Relaxed structures: Fm-3m BaO(100) on P63/mmc WSe2(0001)

3 cells of BaO(100) on 5 of WSe2(0001), with [001] along [1-100]; the film is strained by +3.6% and −0.3% in the plane and −0.8% along its normal. The learned potential PET-MAD placed the film on the substrate, for up to three pairs of terminations. DFT then relaxed up to 6 Å on each side of the interface, with the rest of the substrate held and the rest of the film rigid, and the same atoms of each slab alone.

The strained slab of Fm-3m BaO(100) alone (21 Ba and 21 O atoms), relaxed in r2SCAN+rVV10:
42
Lattice="0 5.7146 0 -8.2483 -2.8573 0 0 0 30.24" pbc="T T F"
Ba -5.668 0.542 6.95
Ba -0.17 0.542 6.951
Ba -2.919 3.4 6.95
O -2.919 0.326 7.075
O -5.667 3.184 7.075
O -0.169 3.183 7.075
O -5.667 0.488 9.571
Ba -2.919 0.534 9.64
O -0.168 0.487 9.571
O -2.917 3.345 9.571
Ba -5.667 3.392 9.639
Ba -0.169 3.391 9.64
Ba -5.666 0.504 12.388
O -2.917 0.504 12.388
Ba -0.167 0.504 12.388
O -5.666 3.361 12.388
Ba -2.917 3.361 12.388
O -0.167 3.361 12.388
O -5.666 0.504 15.125
Ba -2.917 0.504 15.125
O -0.167 0.504 15.125
Ba -5.666 3.361 15.125
O -2.917 3.361 15.125
Ba -0.167 3.361 15.125
Ba -5.666 0.504 17.862
O -2.917 0.504 17.862
Ba -0.167 0.504 17.862
O -5.666 3.361 17.862
Ba -2.917 3.361 17.862
O -0.167 3.361 17.862
Ba -2.915 0.509 20.615
Ba -5.665 3.366 20.615
Ba -0.166 3.366 20.615
O -5.675 0.498 20.673
O -0.176 0.498 20.673
O -2.926 3.355 20.673
O -2.921 0.482 23.185
O -5.67 3.339 23.185
O -0.171 3.339 23.185
Ba -5.667 0.502 23.31
Ba -0.169 0.502 23.31
Ba -2.918 3.359 23.31
